Relaxed crystal structures

CeIrPt2B (P4mm), relaxed in r2SCAN:
{"group": "P4mm", "cell": {"a": 3.934, "c": 5.134}, "sites": [["Ce", "1a", 0, 0, 0], ["Ir", "1b", 0.5, 0.5, 0.1068], ["Pt", "2c", 0.5, 0, 0.5056], ["B", "1b", 0.5, 0.5, 0.7047]]}

Pt4B3 (C2/m), relaxed in r2SCAN:
{"group": "I2/m", "cell": {"a": 5.977, "b": 3.494, "c": 7.981, "beta": 89.39}, "sites": [["B", "2a", 0, 0, 0], ["B", "4i", 0.9983, 0, 0.2688], ["Pt", "4i", 0.3337, 0, 0.374], ["Pt", "4i", 0.3335, 0, 0.8799]]}

Pt4B3 (R3m), relaxed in r2SCAN:
{"group": "R3m", "cell": {"a": 3.123, "c": 30.678}, "sites": [["Pt", "3a", 0, 0, 0.0434], ["Pt", "3a", 0, 0, 0.9583], ["Pt", "3a", 0, 0, 0.1298], ["Pt", "3a", 0, 0, 0.8716], ["B", "3a", 0, 0, 0.3342], ["B", "3a", 0, 0, 0.2399], ["B", "3a", 0, 0, 0.429]]}

IrPt2B2 (R3m), relaxed in r2SCAN:
{"group": "R3m", "cell": {"a": 2.971, "c": 23.563}, "sites": [["Ir", "3a", 0, 0, 0], ["Pt", "3a", 0, 0, 0.1159], ["Pt", "3a", 0, 0, 0.8838], ["B", "3a", 0, 0, 0.3963], ["B", "3a", 0, 0, 0.2708]]}

IrPt2B2 (P63/mmc), relaxed in LDA:
{"group": "P6_3/mmc", "cell": {"a": 2.936, "c": 15.566}, "sites": [["Ir", "2c", "1/3", "2/3", 0.25], ["Pt", "4f", "1/3", "2/3", 0.0752], ["B", "4f", "2/3", "1/3", 0.1562]]}

IrPt2B2 (R-3m), relaxed in LDA:
{"group": "R-3m", "cell": {"a": 2.936, "c": 23.417}, "sites": [["Ir", "3a", 0, 0, 0], ["Pt", "6c", 0, 0, 0.1165], ["B", "6c", 0, 0, 0.2699]]}

Ir3Pt2B3 (P3m1), relaxed in r2SCAN:
{"group": "P3m1", "cell": {"a": 2.872, "c": 13.303}, "sites": [["Pt", "1b", "1/3", "2/3", 0], ["B", "1a", 0, 0, 0.1013], ["Ir", "1b", "1/3", "2/3", 0.2127], ["B", "1a", 0, 0, 0.3257], ["Ir", "1b", "1/3", "2/3", 0.4257], ["Ir", "1c", "2/3", "1/3", 0.6051], ["B", "1a", 0, 0, 0.7104], ["Pt", "1c", "2/3", "1/3", 0.8184]]}

Ir3Pt2B3 (R3m), relaxed in LDA:
{"group": "R3m", "cell": {"a": 2.833, "c": 39.734}, "sites": [["Pt", "3a", 0, 0, 0], ["B", "3a", 0, 0, 0.3677], ["Ir", "3a", 0, 0, 0.0715], ["B", "3a", 0, 0, 0.4425], ["Ir", "3a", 0, 0, 0.143], ["Ir", "3a", 0, 0, 0.5353], ["B", "3a", 0, 0, 0.2373], ["Pt", "3a", 0, 0, 0.6067]]}

MgPt3B (P-62m), relaxed in r2SCAN:
{"group": "P-62m", "cell": {"a": 9.138, "c": 2.944}, "sites": [["Mg", "3f", 0.6358, 0, 0], ["Pt", "3f", 0.1741, 0, 0], ["Pt", "6k", 0.4825, 0.1688, 0.5], ["B", "1b", 0, 0, 0.5], ["B", "2c", "1/3", "2/3", 0]]}

MgNiPt2B (P-62m), relaxed in r2SCAN:
{"group": "P-62m", "cell": {"a": 8.934, "c": 2.839}, "sites": [["Mg", "3f", 0.6408, 0, 0], ["Ni", "3f", 0.1596, 0, 0], ["Pt", "6k", 0.4663, 0.1706, 0.5], ["B", "1b", 0, 0, 0.5], ["B", "2c", "1/3", "2/3", 0]]}
